Relaxed point defects in Cd2SiO4 (Fddd)

Each is one defect in a periodic cell, named by the atoms that it adds and removes. Nearby atoms may have rearranged, and its site needn't be the most stable one. Unless it was free, the lattice is the bulk crystal's, which may come from another functional.

One O vacancy (Cd16O31Si8, charge +2), loosely relaxed in r2SCAN:
55
Lattice="6.013 -5.9348 4.9074 -6.013 -5.9348 4.9074 6.013 -5.9348 -4.9074" pbc="T T T"
Cd 5.208 -7.376 -3.064
O 7.31 -8.154 -2.354
O 3.152 -6.529 -2.3
Cd 3.778 -4.429 -1.902
Si 2.217 -7.374 -1.262
Cd 9.965 -10.558 -0.699
Cd 0.843 -4.397 -0.579
Cd 3.823 -10.323 -0.53
O 1.255 -6.465 -0.297
O 3.116 -8.256 -0.207
O 8.575 -8.761 -0.079
O 7.846 -11.232 0.028
O 5.945 -9.434 0.087
O 4.674 -5.36 0.135
O 1.665 -11.213 0.227
O -0.241 -9.446 0.249
O 2.902 -3.511 0.201
Cd 5.228 -7.416 0.565
Si 7.4 -9.834 0.664
Cd -0.676 -7.337 0.668
Si 0.715 -10.348 1.248
Si 3.764 -4.495 1.178
Cd 5.248 -13.504 1.874
Cd 2.303 -7.47 1.902
O 2.762 -5.368 2.129
O -0.227 -11.23 2.25
O 7.655 -9.593 2.243
O 1.665 -9.515 2.297
O -1.303 -3.533 2.267
O 7.249 -14.182 2.65
O 4.399 -8.49 2.631
O 6.137 -6.566 2.638
O -1.785 -8.183 2.719
O 0.183 -6.55 2.702
Cd 0.752 -4.431 2.776
O 3.472 -12.715 3.039
Cd 3.585 -10.456 3.196
Si 5.274 -7.54 3.646
Si -0.778 -7.369 3.743
Si 2.176 -13.438 3.756
Cd 0.692 -10.397 4.374
O 0.136 -8.303 4.732
O 6.289 -8.307 4.667
O 4.293 -6.716 4.661
O 1.393 -12.453 4.778
O -1.631 -6.478 4.856
O 4.701 -11.222 5.156
O 2.764 -9.527 5.183
Cd -3.76 -7.37 5.494
Cd 2.205 -7.399 5.47
Si 3.754 -10.357 6.188
Cd 2.205 -13.275 7.016
O -1.291 -9.663 7.18
O 2.862 -11.216 7.264
Cd 0.82 -10.39 7.954

One Si vacancy (Cd16O32Si7, charge -4), loosely relaxed in r2SCAN:
55
Lattice="6.013 -5.9348 4.9074 -6.013 -5.9348 4.9074 6.013 -5.9348 -4.9074" pbc="T T T"
Cd 5.238 -7.392 -3.077
O 7.358 -8.279 -2.243
Cd 3.763 -4.445 -1.959
Si 2.221 -7.409 -1.298
Cd 0.751 -4.451 -0.601
Cd 3.758 -10.38 -0.499
Cd 9.774 -10.389 -0.497
O 3.322 -8.191 -0.388
O 1.344 -6.556 -0.214
O 1.986 -11.374 0.113
O 7.681 -11.262 0.19
O 5.849 -9.506 0.189
O 4.537 -5.34 0.206
O 2.711 -3.563 0.22
Cd 5.309 -7.344 0.484
Si 6.766 -10.383 1.224
Si 3.661 -4.449 1.225
Cd 2.282 -7.443 1.832
Cd 5.309 -13.423 1.962
O 2.713 -5.337 2.23
O -1.208 -3.564 2.228
O -0.48 -11.37 2.338
O 5.849 -11.261 2.26
O 7.681 -9.505 2.259
O 1.987 -9.399 2.331
O 8.932 -12.422 2.477
O 4.598 -8.342 2.476
O 7.292 -14.323 2.696
O 0.162 -6.556 2.663
O 6.241 -6.445 2.695
O 3.322 -12.575 2.835
O -1.814 -8.193 2.838
Cd 3.759 -10.388 2.944
Cd 0.752 -4.45 3.05
Si 5.299 -7.423 3.608
Si 2.222 -13.358 3.746
Si -0.714 -7.41 3.747
Cd 0.754 -10.387 3.791
O 4.199 -6.64 4.519
O 1.281 -12.38 4.66
O 0.229 -8.39 4.659
O 6.175 -8.279 4.69
O 2.922 -14.277 4.879
O -1.412 -6.49 4.88
O 5.534 -15.331 5.026
O 4.803 -11.273 5.126
O 2.98 -9.492 5.113
Cd 2.212 -7.486 5.395
Cd 5.239 -13.379 5.525
Cd -3.735 -7.39 5.525
Si 3.856 -10.385 6.131
Cd 2.212 -13.281 6.869
O 2.979 -11.277 7.149
O -1.477 -9.49 7.15
Cd 0.753 -10.384 8.473

One Si vacancy (Cd16O32Si7, charge -3, atomic moments summing to 0.9 μB), loosely relaxed in r2SCAN:
55
Lattice="6.013 -5.9348 4.9074 -6.013 -5.9348 4.9074 6.013 -5.9348 -4.9074" pbc="T T T"
Cd 5.225 -7.373 -3.047
O 2.971 -6.477 -2.409
O 7.33 -8.282 -2.227
Cd 3.782 -4.433 -1.954
Si 2.223 -7.392 -1.304
Cd 0.771 -4.441 -0.579
Cd 9.795 -10.399 -0.501
Cd 3.815 -10.342 -0.542
O 3.288 -8.184 -0.352
O 1.317 -6.554 -0.233
O 7.681 -11.256 0.18
O 1.979 -11.205 0.216
O 5.845 -9.495 0.206
O 4.568 -5.33 0.209
O 2.733 -3.532 0.236
Cd 5.3 -7.343 0.512
Si 6.773 -10.385 1.223
Si 3.673 -4.449 1.226
Cd 2.256 -7.498 1.776
Cd 5.303 -13.426 1.934
O 5.852 -11.276 2.245
O 1.992 -9.566 2.233
O 2.733 -5.366 2.217
O -1.252 -3.56 2.219
O 7.681 -9.511 2.265
O -0.423 -11.36 2.4
O 4.502 -8.317 2.534
O 7.319 -14.289 2.649
O 0.191 -6.57 2.65
O 6.248 -6.471 2.72
O 3.291 -12.585 2.798
O -1.794 -8.195 2.77
Cd 3.828 -10.43 2.994
Cd 0.766 -4.46 3.028
Si 5.286 -7.423 3.641
Si 2.223 -13.376 3.749
Si -0.728 -7.409 3.713
Cd 0.752 -10.407 3.927
O 0.236 -8.362 4.631
O 4.223 -6.638 4.59
O 1.306 -12.416 4.706
O 6.208 -8.264 4.699
O -1.508 -6.513 4.823
O 2.97 -14.29 4.854
O 5.59 -15.34 4.963
O 4.759 -11.272 5.135
O 2.904 -9.522 5.09
Cd 2.22 -7.464 5.422
Cd 5.22 -13.393 5.492
Cd -3.757 -7.332 5.576
Si 3.802 -10.385 6.133
Cd 2.218 -13.302 6.839
O -1.44 -9.505 7.146
O 2.909 -11.25 7.179
Cd 0.747 -10.363 8.342

One interstitial O atom (Cd16O33Si8, charge -2), loosely relaxed in r2SCAN:
57
Lattice="6.013 -5.9348 4.9074 -6.013 -5.9348 4.9074 6.013 -5.9348 -4.9074" pbc="T T T"
Cd 5.338 -7.519 -3.004
O 7.427 -8.323 -2.235
Cd 3.837 -4.578 -1.831
Si 2.337 -7.42 -1.231
O 4.028 -7.427 -1.225
Cd 3.836 -10.26 -0.629
Cd 9.791 -10.408 -0.533
O 2.385 -8.781 -0.114
O 1.379 -6.559 -0.103
O 7.671 -11.163 0.076
O 5.819 -9.443 0.136
O 1.601 -11.394 0.273
O -0.267 -9.607 0.316
O 4.873 -5.144 0.299
O 2.841 -3.596 0.263
Cd 5.344 -7.319 0.546
Cd -0.65 -7.464 0.555
Si 6.758 -10.317 1.158
Si 0.746 -10.458 1.291
Si 3.827 -4.4 1.296
Cd 2.281 -7.507 1.816
Cd 5.361 -13.311 1.888
O 5.751 -11.171 2.137
O -1.14 -3.76 2.146
O 7.613 -9.38 2.174
O -0.19 -11.333 2.316
O 2.935 -5.385 2.256
O 1.661 -9.61 2.369
O 7.391 -14.213 2.548
O 3.256 -12.498 2.631
O 8.413 -11.997 2.555
O 4.347 -8.241 2.603
O 0.21 -6.618 2.609
O -1.682 -8.359 2.727
O 6.207 -6.466 2.712
Cd 0.845 -4.509 2.948
Cd 3.78 -10.367 2.982
Si 2.337 -13.354 3.678
Si -0.742 -7.419 3.676
Si 5.287 -7.419 3.676
Cd 6.876 -10.467 4.178
Cd 0.847 -10.331 4.405
O 6.206 -8.372 4.641
O -1.679 -6.478 4.628
O 3.257 -14.21 4.723
O 1.415 -12.452 4.685
O 0.21 -8.222 4.741
O 4.347 -6.598 4.749
O 4.659 -11.356 4.992
O 2.935 -9.456 5.098
Cd -3.702 -7.453 5.481
Cd 2.279 -7.332 5.536
Si 3.827 -10.441 6.059
Cd 2.314 -13.321 6.783
O 2.841 -11.243 7.094
O -1.355 -9.42 7.271
Cd 0.86 -10.306 8.085

One interstitial O atom (Cd16O33Si8, charge -1, atomic moments summing to 0.9 μB), loosely relaxed in r2SCAN:
57
Lattice="6.013 -5.9348 4.9074 -6.013 -5.9348 4.9074 6.013 -5.9348 -4.9074" pbc="T T T"
Cd 5.356 -7.513 -3.055
O 7.418 -8.315 -2.24
Cd 3.826 -4.473 -1.829
Si 2.294 -7.423 -1.23
O 3.99 -7.418 -1.231
Cd 3.826 -10.365 -0.63
Cd 9.798 -10.402 -0.538
O 2.561 -8.714 -0.097
O 1.361 -6.56 -0.132
O 7.668 -11.163 0.103
O 5.785 -9.444 0.171
O 2.838 -3.6 0.242
O 1.623 -11.375 0.253
O -0.209 -9.575 0.272
O 4.843 -5.183 0.272
Cd -0.681 -7.451 0.565
Cd 5.356 -7.324 0.592
Si 6.752 -10.31 1.173
Si 0.74 -10.464 1.275
Si 3.816 -4.417 1.279
Cd 5.33 -13.323 1.88
Cd 2.261 -7.49 1.859
O 5.807 -11.201 2.179
O 7.639 -9.402 2.196
O -1.17 -3.721 2.175
O -0.227 -11.33 2.279
O 1.657 -9.613 2.345
O 2.917 -5.38 2.252
O 8.586 -12.068 2.541
O 7.371 -14.212 2.575
O 3.252 -12.492 2.636
O 4.336 -8.254 2.614
O 0.221 -6.589 2.629
O -1.667 -8.314 2.687
O 6.201 -6.486 2.698
Cd 3.786 -10.373 2.986
Cd 0.841 -4.489 2.968
Si 2.332 -13.355 3.677
Si -0.722 -7.419 3.677
Si 5.274 -7.419 3.676
Cd 6.831 -10.444 4.23
Cd 0.84 -10.353 4.386
O 3.253 -14.216 4.719
O 1.405 -12.46 4.689
O 6.201 -8.352 4.654
O 0.221 -8.252 4.723
O 4.334 -6.586 4.738
O -1.664 -6.523 4.669
O 4.67 -11.33 5.019
O 2.917 -9.462 5.103
Cd -3.709 -7.453 5.482
Cd 2.259 -7.352 5.491
Si 3.816 -10.423 6.077
Cd 2.303 -13.321 6.781
O 2.838 -11.24 7.115
O -1.345 -9.443 7.245
Cd 0.82 -10.328 8.035

One interstitial Cd atom (Cd17O32Si8, charge +2), loosely relaxed in r2SCAN:
57
Lattice="6.013 -5.9348 4.9074 -6.013 -5.9348 4.9074 6.013 -5.9348 -4.9074" pbc="T T T"
Cd 5.763 -7.061 -3.512
O 3.233 -6.654 -2.156
O 7.129 -8.236 -2.054
Cd 3.644 -4.477 -1.871
Cd 4.808 -8.145 -1.397
Si 2.088 -7.434 -1.245
Cd 9.771 -10.368 -0.589
Cd 3.535 -10.595 -0.442
O 2.92 -8.498 -0.287
O 1.27 -6.536 -0.184
O -0.115 -9.483 0.143
O 7.635 -11.205 0.173
O 5.697 -9.445 0.226
O 4.688 -5.392 0.208
O 2.75 -3.699 0.21
O 1.533 -11.438 0.34
Cd 5.578 -7.245 0.904
Si 6.705 -10.328 1.201
Si 3.749 -4.513 1.225
Si 0.74 -10.321 1.251
Cd 2.266 -7.435 1.849
Cd 5.211 -13.326 1.859
O -1.088 -3.658 1.982
O 5.773 -11.21 2.224
O 1.765 -9.517 2.22
O 7.651 -9.452 2.208
O -0.275 -11.065 2.319
O 2.854 -5.383 2.283
O 7.198 -14.124 2.552
O 3.124 -12.553 2.58
O 4.353 -8.247 2.588
O 0.182 -6.604 2.597
O -1.702 -8.332 2.677
O 6.278 -6.462 2.795
Cd 3.736 -10.395 3
Cd 0.834 -4.55 2.959
Si 2.25 -13.328 3.723
Si -0.72 -7.459 3.651
Si 5.251 -7.414 3.652
Cd 6.648 -10.428 4.311
Cd 0.765 -10.333 4.341
O 6.231 -8.326 4.591
O 3.172 -14.244 4.706
O 0.213 -8.287 4.692
O -1.663 -6.594 4.688
O 4.306 -6.546 4.675
O 1.438 -12.37 4.781
O 4.544 -11.366 5.003
O 2.845 -9.46 5.093
Cd -3.595 -7.546 5.421
Cd 5.232 -13.375 5.48
Cd 2.244 -7.377 5.458
Si 3.764 -10.394 6.063
Cd 2.383 -13.309 6.852
O -1.36 -9.513 7.119
O 2.838 -11.141 7.211
Cd 0.711 -10.284 7.892

One interstitial Cd atom (Cd17O32Si8, charge +1, atomic moments summing to 0.7 μB), loosely relaxed in r2SCAN:
57
Lattice="6.013 -5.9348 4.9074 -6.013 -5.9348 4.9074 6.013 -5.9348 -4.9074" pbc="T T T"
Cd 5.694 -7.105 -3.449
O 3.132 -6.615 -2.17
O 7.297 -8.293 -2.135
Cd 3.637 -4.481 -1.866
Cd 4.762 -8.177 -1.343
Si 2.037 -7.435 -1.251
Cd 9.771 -10.36 -0.584
Cd 3.522 -10.616 -0.414
O 2.829 -8.53 -0.298
O 1.234 -6.542 -0.17
O -0.115 -9.483 0.136
O 7.669 -11.203 0.181
O 5.666 -9.538 0.225
O 4.726 -5.309 0.209
O 2.733 -3.705 0.203
O 1.522 -11.448 0.338
Cd 5.589 -7.217 0.853
Si 0.73 -10.332 1.243
Si 6.717 -10.347 1.209
Si 3.742 -4.496 1.228
Cd 5.206 -13.325 1.843
Cd 2.274 -7.448 1.831
O -1.075 -3.632 1.96
O 1.758 -9.526 2.218
O 7.644 -9.428 2.193
O 5.825 -11.238 2.255
O -0.295 -11.053 2.305
O 2.862 -5.404 2.265
O 7.157 -14.137 2.545
O 3.182 -12.508 2.598
O 4.369 -8.247 2.585
O 0.173 -6.591 2.614
O -1.689 -8.34 2.668
O 6.281 -6.454 2.767
Cd 3.762 -10.376 2.999
Cd 0.839 -4.542 2.972
Si 5.267 -7.402 3.643
Si 2.308 -13.331 3.708
Si -0.725 -7.465 3.656
Cd 6.654 -10.417 4.322
Cd 0.774 -10.338 4.32
O 6.239 -8.307 4.589
O 3.217 -14.224 4.724
O 1.473 -12.373 4.746
O 0.225 -8.279 4.691
O -1.696 -6.634 4.692
O 4.317 -6.535 4.659
O 4.549 -11.354 5.008
O 2.841 -9.455 5.097
Cd 5.238 -13.369 5.493
Cd -3.642 -7.559 5.489
Cd 2.257 -7.371 5.473
Si 3.77 -10.382 6.064
Cd 2.389 -13.3 6.847
O -1.405 -9.489 7.148
O 2.854 -11.133 7.215
Cd 0.703 -10.284 7.896

One interstitial Si atom (Cd16O32Si9, charge +4), loosely relaxed in r2SCAN:
57
Lattice="6.013 -5.9348 4.9074 -6.013 -5.9348 4.9074 6.013 -5.9348 -4.9074" pbc="T T T"
Cd 5.182 -7.005 -3.352
O 3.138 -6.355 -2.534
Cd 3.678 -4.364 -1.873
O 6.696 -8.162 -1.657
Si 2.431 -7.335 -1.447
Si 5.264 -8.848 -1.231
O 3.844 -8.141 -0.799
Cd 9.818 -10.323 -0.539
Cd 3.395 -10.702 -0.354
O 1.667 -6.651 -0.2
O 7.611 -11.154 0.076
O 4.69 -5.111 0.086
O 1.442 -11.419 0.196
O 5.535 -9.651 0.154
O -0.159 -9.458 0.176
O 2.576 -3.636 0.435
Cd 5.336 -6.997 0.892
Si 6.687 -10.415 1.192
Si 0.739 -10.346 1.215
Si 3.773 -4.408 1.231
Cd 2.313 -7.492 1.845
Cd 5.282 -13.385 1.871
O 1.929 -9.57 2.019
O 5.773 -11.314 2.213
O 7.513 -9.46 2.207
O 3.076 -5.491 2.247
O -1.035 -3.698 2.286
O -0.176 -11.058 2.356
O 4.447 -8.331 2.543
O 7.501 -14.258 2.604
O 2.84 -12.583 2.645
O 0.18 -6.65 2.584
O -1.747 -8.283 2.679
O 6.306 -6.531 2.81
Cd 1.125 -4.759 2.804
Cd 3.776 -10.459 3.068
Si -0.75 -7.452 3.675
Si 5.263 -7.464 3.674
Si 2.083 -13.271 3.895
Cd 6.748 -10.459 4.288
Cd 0.836 -10.3 4.316
O 4.219 -6.533 4.541
O 3.037 -14.251 4.749
O 0.252 -8.28 4.667
O 6.078 -8.328 4.808
O -1.686 -6.666 4.77
O 1.367 -12.295 4.979
O 4.752 -11.309 5.141
O 3.002 -9.465 5.145
Cd 2.214 -7.38 5.325
Cd 5.245 -13.38 5.481
Cd -3.82 -7.49 5.508
Si 3.835 -10.413 6.162
Cd 2.299 -13.316 6.934
O -1.344 -9.458 7.181
O 2.917 -11.157 7.28
Cd 0.711 -10.324 7.895

One interstitial Si atom (Cd16O32Si9, charge +3, atomic moments summing to 0.6 μB), loosely relaxed in r2SCAN:
57
Lattice="6.013 -5.9348 4.9074 -6.013 -5.9348 4.9074 6.013 -5.9348 -4.9074" pbc="T T T"
Cd 5.165 -7.032 -3.32
O 3.111 -6.362 -2.504
Cd 3.671 -4.362 -1.866
O 6.767 -8.224 -1.678
Si 2.395 -7.358 -1.438
Si 5.264 -8.803 -1.23
O 3.766 -8.213 -0.778
Cd 9.816 -10.327 -0.544
Cd 3.375 -10.671 -0.331
O 1.625 -6.669 -0.194
O 7.612 -11.15 0.073
O 4.715 -5.109 0.084
O 1.419 -11.441 0.208
O 5.554 -9.601 0.165
O -0.156 -9.461 0.174
O 2.597 -3.652 0.418
Cd 5.355 -7.024 0.86
Si 0.723 -10.358 1.219
Si 6.694 -10.396 1.184
Si 3.788 -4.421 1.229
Cd 2.318 -7.506 1.839
Cd 5.275 -13.376 1.866
O 1.905 -9.585 2.041
O 5.782 -11.297 2.205
O 7.532 -9.454 2.202
O 3.101 -5.513 2.237
O -1.052 -3.654 2.278
O -0.204 -11.056 2.358
O 7.45 -14.247 2.59
O 2.885 -12.6 2.639
O 4.434 -8.335 2.561
O 0.188 -6.635 2.59
O -1.739 -8.275 2.679
O 6.294 -6.532 2.791
Cd 1.144 -4.731 2.774
Cd 3.779 -10.461 3.065
Si 5.263 -7.464 3.675
Si -0.75 -7.436 3.675
Si 2.118 -13.291 3.884
Cd 6.746 -10.463 4.29
Cd 0.841 -10.296 4.309
O 4.234 -6.533 4.56
O 0.244 -8.27 4.67
O 3.082 -14.24 4.764
O 6.092 -8.332 4.791
O -1.693 -6.646 4.762
O 1.397 -12.299 4.949
O 4.743 -11.294 5.149
O 2.986 -9.456 5.151
Cd 2.209 -7.368 5.328
Cd 5.254 -13.373 5.486
Cd -3.821 -7.504 5.515
Si 3.829 -10.395 6.169
Cd 2.305 -13.306 6.931
O -1.346 -9.459 7.181
O 2.914 -11.153 7.281
Cd 0.71 -10.328 7.9

O in place of one Cd atom (Cd15O33Si8, charge -2), loosely relaxed in r2SCAN:
56
Lattice="6.013 -5.9348 4.9074 -6.013 -5.9348 4.9074 6.013 -5.9348 -4.9074" pbc="T T T"
Cd 5.269 -7.445 -3.065
O 3.228 -6.5 -2.252
O 7.342 -8.26 -2.175
Cd 4.291 -4.567 -1.593
Si 2.264 -7.423 -1.29
Cd 3.629 -10.431 -0.603
Cd 0.798 -4.433 -0.643
Cd 9.892 -10.335 -0.52
O 3.201 -8.313 -0.299
O 1.327 -6.563 -0.249
O 1.759 -11.283 0.212
O 5.713 -9.636 0.202
O 7.688 -11.245 0.261
O -0.196 -9.485 0.26
O 2.753 -3.581 0.275
O 4.317 -5.622 0.426
Cd 5.314 -7.518 0.56
Si 0.81 -10.378 1.182
Si 6.694 -10.417 1.261
Si 3.603 -4.492 1.327
Cd 2.315 -7.358 1.786
Cd 5.192 -13.357 2
O -0.063 -11.369 2.133
O 1.735 -9.408 2.108
O 5.779 -11.293 2.289
O 7.541 -9.456 2.253
O -1.222 -3.598 2.303
O 2.662 -5.266 2.422
O 7.327 -14.195 2.566
O 4.372 -8.257 2.641
O 0.083 -6.513 2.639
O -1.733 -8.351 2.73
O 6.263 -6.489 2.661
O 3.159 -12.422 2.757
Cd 3.537 -10.292 3.121
Cd 0.727 -4.431 3.14
Si 5.31 -7.36 3.65
Si -0.807 -7.404 3.652
Si 2.218 -13.297 3.777
O 0.325 -8.2 4.621
O 3.23 -14.187 4.729
O 0.034 -9.662 4.703
O 6.202 -8.255 4.7
O 4.338 -6.51 4.654
O 1.275 -12.523 4.845
O -1.675 -6.607 4.768
O 4.798 -11.239 5.103
O 3.02 -9.39 5.183
Cd 5.305 -13.347 5.471
Cd 2.348 -7.353 5.486
Cd -3.794 -7.411 5.573
Si 3.892 -10.363 6.133
Cd 0.787 -10.424 6.664
Cd 2.28 -13.392 6.833
O 2.91 -11.268 7.089
O -1.395 -9.53 7.158

O in place of one Cd atom (Cd15O33Si8, charge -4), loosely relaxed in r2SCAN:
56
Lattice="6.013 -5.9348 4.9074 -6.013 -5.9348 4.9074 6.013 -5.9348 -4.9074" pbc="T T T"
Cd 5.18 -7.496 -3.105
O 7.47 -8.357 -2.319
O 3.281 -6.509 -2.232
Si 2.316 -7.413 -1.261
Cd 3.645 -10.415 -0.611
Cd 9.901 -10.356 -0.609
O 3.262 -8.309 -0.281
O 1.383 -6.57 -0.2
O 1.743 -11.257 0.036
O 2.677 -3.606 0.209
O 7.886 -10.997 0.266
O 5.654 -9.762 0.261
O 4.167 -5.711 0.443
Cd 5.302 -7.572 0.648
Cd -0.617 -7.432 0.561
Si 0.757 -10.377 0.958
Si 6.769 -10.378 1.282
Si 3.518 -4.494 1.266
Cd 2.368 -7.329 1.796
Cd 5.128 -13.317 1.903
O -0.031 -11.43 1.909
O 1.52 -9.312 1.916
O 6.129 -11.479 2.272
O 7.405 -9.285 2.281
O 2.644 -5.228 2.436
O -1.149 -3.652 2.408
O 0.048 -6.475 2.576
O 7.371 -14.219 2.65
O 3.05 -12.305 2.746
O -1.549 -8.461 2.735
O 4.263 -8.291 2.66
O 6.192 -6.527 2.676
Cd 0.742 -4.448 3.206
Cd -1.146 -10.511 3.563
Cd 2.476 -10.314 3.605
Si 5.22 -7.409 3.648
Si 2.288 -13.414 3.691
Si -0.762 -7.366 3.681
Cd 6.756 -10.386 4.23
O 3.467 -14.152 4.552
O -1.929 -6.627 4.564
O 4.27 -6.526 4.64
O 0.662 -10.408 4.713
O 6.142 -8.263 4.713
O 0.27 -7.77 4.839
O 5.808 -15.449 4.903
O 1.276 -13.002 4.865
O 4.835 -11.235 5.118
O 3.295 -9.16 5.312
Cd -3.874 -7.405 5.477
Cd 2.245 -7.241 5.559
Si 3.99 -10.339 6.158
Cd 2.404 -13.378 6.838
Cd 0.749 -10.372 6.827
O 2.928 -11.258 6.997
O -1.435 -9.493 6.991

O in place of one Cd atom (Cd15O33Si8, charge -1, atomic moments summing to 0.9 μB), loosely relaxed in r2SCAN:
56
Lattice="6.013 -5.9348 4.9074 -6.013 -5.9348 4.9074 6.013 -5.9348 -4.9074" pbc="T T T"
Cd 5.298 -7.437 -3.038
O 3.209 -6.58 -2.264
O 7.337 -8.246 -2.202
Cd 3.98 -4.541 -1.781
Si 2.245 -7.448 -1.257
Cd 9.909 -10.339 -0.588
Cd 3.698 -10.431 -0.521
O 3.185 -8.325 -0.259
O 1.334 -6.548 -0.232
O 7.636 -11.319 0.23
O 5.798 -9.568 0.238
O -0.164 -9.476 0.177
O 2.755 -3.543 0.217
O 1.766 -11.263 0.257
O 4.369 -5.531 0.283
Cd 5.306 -7.45 0.523
Si 0.77 -10.358 1.193
Si 3.637 -4.46 1.237
Si 6.742 -10.426 1.27
Cd 2.318 -7.362 1.804
Cd 5.172 -13.293 2.099
O -0.192 -11.299 2.112
O 7.732 -9.567 2.245
O 1.656 -9.396 2.171
O 5.779 -11.23 2.316
O -1.219 -3.607 2.329
O 2.722 -5.229 2.355
O 7.275 -14.195 2.609
O 4.334 -8.267 2.643
O 6.239 -6.526 2.645
O 3.16 -12.409 2.746
O -1.732 -8.319 2.69
O 0.175 -6.553 2.672
Cd 0.756 -4.424 3.133
Cd 3.489 -10.282 3.164
Si -0.818 -7.389 3.615
Si 5.28 -7.383 3.65
Si 2.224 -13.303 3.76
Cd 6.767 -10.366 4.29
O 0.15 -9.672 4.602
O 0.271 -8.33 4.632
O 4.331 -6.505 4.648
O 3.244 -14.219 4.677
O 6.188 -8.265 4.69
O 1.31 -12.511 4.834
O -1.594 -6.627 4.803
O 4.768 -11.25 5.137
O 2.947 -9.431 5.252
Cd 5.301 -13.356 5.466
Cd 2.384 -7.368 5.515
Cd -3.803 -7.401 5.555
Si 3.872 -10.384 6.184
Cd 2.246 -13.412 6.784
Cd 0.822 -10.399 7.006
O -1.309 -9.511 7.029
O 2.934 -11.306 7.174

O in place of one Cd atom (Cd15O33Si8, charge -3, atomic moments summing to 0.9 μB), loosely relaxed in r2SCAN:
56
Lattice="6.013 -5.9348 4.9074 -6.013 -5.9348 4.9074 6.013 -5.9348 -4.9074" pbc="T T T"
Cd 5.192 -7.507 -3.11
O 7.428 -8.315 -2.282
O 3.285 -6.493 -2.222
Si 2.316 -7.41 -1.261
Cd 3.67 -10.426 -0.581
Cd 9.858 -10.345 -0.581
O 3.256 -8.305 -0.275
O 1.375 -6.567 -0.206
O 1.749 -11.258 0.044
O 7.844 -11.061 0.247
O 5.689 -9.711 0.244
O 2.707 -3.587 0.217
O 4.259 -5.648 0.435
Cd 5.297 -7.572 0.641
Cd -0.645 -7.441 0.574
Si 0.75 -10.382 0.969
Si 6.767 -10.385 1.272
Si 3.552 -4.472 1.276
Cd 2.348 -7.318 1.794
Cd 5.155 -13.318 1.887
O -0.025 -11.43 1.937
O 1.521 -9.317 1.922
O 6.093 -11.458 2.267
O 7.442 -9.31 2.264
O 2.666 -5.219 2.423
O -1.168 -3.665 2.41
O 7.381 -14.214 2.632
O 0.094 -6.519 2.623
O 6.171 -6.546 2.646
O -1.59 -8.448 2.747
O 4.241 -8.317 2.679
O 3.096 -12.317 2.751
Cd 0.746 -4.45 3.175
Cd -1.314 -10.542 3.451
Cd 2.714 -10.247 3.473
Si 5.212 -7.418 3.648
Si 2.237 -13.34 3.706
Si -0.726 -7.431 3.703
Cd 6.759 -10.387 4.231
O 0.704 -10.362 4.642
O 4.276 -6.528 4.646
O 3.303 -14.146 4.666
O 6.15 -8.27 4.701
O -1.793 -6.626 4.664
O 1.213 -12.701 4.784
O 0.305 -8.057 4.782
O 5.776 -15.453 4.929
O 4.817 -11.259 5.137
O 3.246 -9.204 5.321
Cd -3.853 -7.401 5.479
Cd 2.236 -7.262 5.545
Si 3.965 -10.363 6.176
Cd 2.367 -13.379 6.799
Cd 0.75 -10.38 6.881
O 2.899 -11.269 7.03
O -1.399 -9.489 7.027

O in place of one Si atom (Cd16O33Si7, charge +2), loosely relaxed in r2SCAN:
56
Lattice="6.013 -5.9348 4.9074 -6.013 -5.9348 4.9074 6.013 -5.9348 -4.9074" pbc="T T T"
Cd 5.287 -7.388 -3.016
O 3.105 -6.531 -2.265
O 7.368 -8.307 -2.245
Cd 3.678 -4.427 -1.88
Si 2.234 -7.429 -1.197
Cd 9.699 -10.421 -0.589
Cd 3.834 -10.344 -0.603
Cd 0.77 -4.442 -0.548
O 3.21 -8.255 -0.177
O 1.276 -6.571 -0.181
O 1.817 -11.177 0.005
O 7.686 -11.282 0.199
O 5.839 -9.521 0.214
O 2.874 -3.537 0.186
O 0.02 -9.572 0.302
O 4.676 -5.36 0.255
Cd -0.76 -7.362 0.626
Cd 5.289 -7.435 0.582
O 0.818 -10.32 1.139
Si 6.768 -10.412 1.235
Si 3.765 -4.425 1.24
Cd 2.284 -7.351 1.841
Cd 5.253 -13.356 1.851
O 1.571 -9.586 1.992
O 2.776 -5.256 2.248
O 5.843 -11.28 2.268
O 7.699 -9.522 2.257
O -1.368 -3.526 2.25
O -0.434 -11.242 2.525
O 3.158 -12.441 2.624
O -1.675 -8.292 2.619
O 6.154 -6.589 2.631
O 7.331 -14.25 2.681
O 4.207 -8.285 2.733
O 0.215 -6.575 2.661
Cd 0.72 -4.446 3.024
Cd 3.842 -10.421 3.064
Si 2.301 -13.365 3.68
Si -0.747 -7.441 3.677
Si 5.229 -7.419 3.701
Cd 0.718 -10.45 4.35
O 3.334 -14.223 4.648
O 1.373 -12.541 4.746
O 0.189 -8.326 4.685
O 6.195 -8.281 4.71
O -1.684 -6.554 4.694
O 4.351 -6.507 4.746
O 4.719 -11.203 5.125
O 2.766 -9.544 5.08
Cd -3.787 -7.391 5.503
Cd 2.255 -7.438 5.486
Si 3.736 -10.362 6.126
Cd 2.252 -13.364 6.785
O 2.828 -11.268 7.147
O -1.283 -9.527 7.185
Cd 0.761 -10.432 7.831
